Relaxed structures: InSe on MoSe2

In the stack, the two sheets are strained by up to about 3% to share a cell.

The stack (In18Mo13Se44), relaxed in r2SCAN+rVV10:
75
Lattice="11.9805 0 0 -5.9903 10.3754 0 0 0 26.1895" pbc="T T F"
Se 6.911 0.266 7.006
Se 3.687 1.063 7.006
Se 0.462 1.862 7.003
Se 9.216 2.662 7.004
Se 5.99 3.459 7.007
Se 2.765 4.256 7.007
Se -0.46 5.055 7.006
Se 8.294 5.853 7.007
Se 5.068 6.65 7.006
Se 1.843 7.449 7.007
Se -1.383 8.247 7.007
Se -4.607 9.044 7.004
Se 4.146 9.843 7.002
Mo 8.755 0.8 8.655
Mo 5.529 1.597 8.662
Mo 2.305 2.393 8.659
Mo -0.92 3.192 8.656
Mo 7.834 3.991 8.661
Mo 4.608 4.788 8.662
Mo 1.383 5.587 8.662
Mo -1.843 6.384 8.662
Mo 6.911 7.182 8.66
Mo 3.685 7.981 8.658
Mo 0.46 8.78 8.662
Mo -2.765 9.576 8.661
Mo -5.991 10.374 8.653
Se 6.914 0.27 10.314
Se 3.685 1.061 10.316
Se 0.462 1.857 10.305
Se 9.222 2.661 10.309
Se 5.992 3.459 10.319
Se 2.765 4.254 10.317
Se -0.457 5.053 10.316
Se 8.295 5.853 10.318
Se 5.065 6.653 10.315
Se 1.842 7.453 10.316
Se -1.383 8.247 10.319
Se -4.613 9.043 10.31
Se 4.146 9.847 10.303
Se 0.308 2.48 13.848
Se 4.304 2.478 13.84
Se 8.293 2.474 13.845
Se -1.689 5.937 13.839
Se 2.307 5.933 13.84
Se 6.302 5.933 13.841
Se -3.679 9.395 13.844
Se 0.31 9.39 13.84
Se 4.305 9.388 13.85
In 0.312 0.169 15.131
In 4.304 0.17 15.129
In 8.294 0.169 15.13
In -1.688 3.631 15.13
In 2.308 3.631 15.13
In 6.299 3.629 15.13
In -3.682 7.086 15.13
In 0.309 7.087 15.129
In 4.304 7.085 15.131
In 0.31 0.17 17.911
In 4.304 0.171 17.911
In 8.297 0.17 17.911
In -1.688 3.63 17.912
In 2.306 3.629 17.911
In 6.301 3.629 17.911
In -3.683 7.086 17.912
In 0.309 7.086 17.912
In 4.303 7.087 17.911
Se 0.31 2.475 19.195
Se 4.303 2.476 19.196
Se 8.297 2.475 19.195
Se -1.687 5.934 19.197
Se 2.306 5.934 19.196
Se 6.301 5.934 19.196
Se -3.683 9.393 19.195
Se 0.31 9.393 19.196
Se 4.304 9.393 19.194
